Relaxed surfaces of W2TaGe (P4/nmm)

Miller indices refer to the conventional cell with roughly a = 3.2 Å, c = 12.2 Å. A slab's termination, or an adsorbate's site, needn't be the most stable one. Unless it was free, the lattice is the bulk crystal's, which may come from another functional.

A (001) slab (2 Ge, 2 Ta and 4 W atoms), relaxed in PBEsol:
8
Lattice="3.2302 0 0 0 3.2302 0 0 0 25.5175" pbc="T T F"
Ge 2.423 2.423 7.553
Ta 0.808 0.808 8.878
W 2.423 2.423 10.447
W 0.808 0.808 11.994
W 2.423 2.423 13.524
W 0.808 0.808 15.07
Ta 2.423 2.423 16.639
Ge 0.808 0.808 17.964
